Relaxed surfaces of SMgO4 (I-4)

Miller indices refer to the conventional cell with roughly a = 5.0 Å, c = 7.8 Å. A slab's termination, or an adsorbate's site, needn't be the most stable one. Unless it was free, the lattice is the bulk crystal's, which may come from another functional.

A (112) slab (5 Mg, 20 O and 5 S atoms), relaxed in r2SCAN with the first 12 atoms held:
30
Lattice="5.2825 0 0 0 7.3424 0 0 0 27.1414" pbc="T T F"
O 5.267 6.973 12.062
O 2.563 2.52 12.439
O 4.316 4.04 13.047
O 2.049 4.822 12.97
S 2.911 3.671 13.29
Mg 0.27 5.507 13.29
O 2.716 3.302 14.702
O 0.011 6.191 15.079
O 4.781 1.151 15.61
O 1.764 0.369 15.686
S 0.36 0 15.929
Mg 3.001 1.836 15.929
O 1.871 4.235 7.466
O 4.146 4.204 8.287
O 2.883 2.158 8.391
S 2.811 3.613 8.418
Mg 0.563 4.886 8.851
O 5.183 6.457 9.715
O 2.211 3.946 9.794
O 4.734 1.36 10.492
O 1.682 0.454 10.564
Mg 2.852 1.981 10.559
S 0.255 0.15 10.715
O 2.169 4.838 17.076
O 0.155 6.973 17.347
O 2.85 2.594 17.719
S 2.748 4 18.158
Mg 0.504 5.243 18.151
O 4.092 4.467 18.54
O 1.805 4.148 19.29

A (123) slab (6 Mg, 24 O and 6 S atoms), relaxed in r2SCAN with the first 17 atoms held:
36
Lattice="5.2825 0 0 -2.5514 11.3255 0 0 0 24.915" pbc="T T F"
O 0.555 2.491 10.583
O -1.045 9.299 10.653
Mg 3.001 7.816 10.759
O 1.221 8.556 10.91
O 0.708 10.919 10.889
S 0.36 2.461 12.042
O 3.286 6.676 12.294
O 4.237 2.159 12.365
Mg 3.001 0.676 12.47
O 1.221 1.416 12.621
O 0.708 3.779 12.601
S 3.091 6.646 13.754
O 0.734 10.862 14.005
O 1.686 6.344 14.076
Mg 0.449 4.861 14.181
O 3.952 5.601 14.332
O 3.439 7.964 14.312
O 4.106 4.733 8.013
O 0.55 9.644 8.838
O 1.839 4.596 8.855
S 3.189 5.12 9.11
Mg 0.139 3.895 9.284
O 3.112 6.577 9.268
S 0.364 9.605 10.25
O 3.787 4.499 10.329
Mg 2.353 9.494 14.779
O -1.36 10.55 15.242
S 0.066 10.842 15.368
O 0.934 3.728 15.741
O 2.774 0.828 15.995
O 0.828 9.802 16.08
Mg 2.4 2.61 16.651
O 4.134 3.283 16.9
S 0.178 3.898 17.101
O 0.109 5.273 17.464
O 1 3.028 17.98
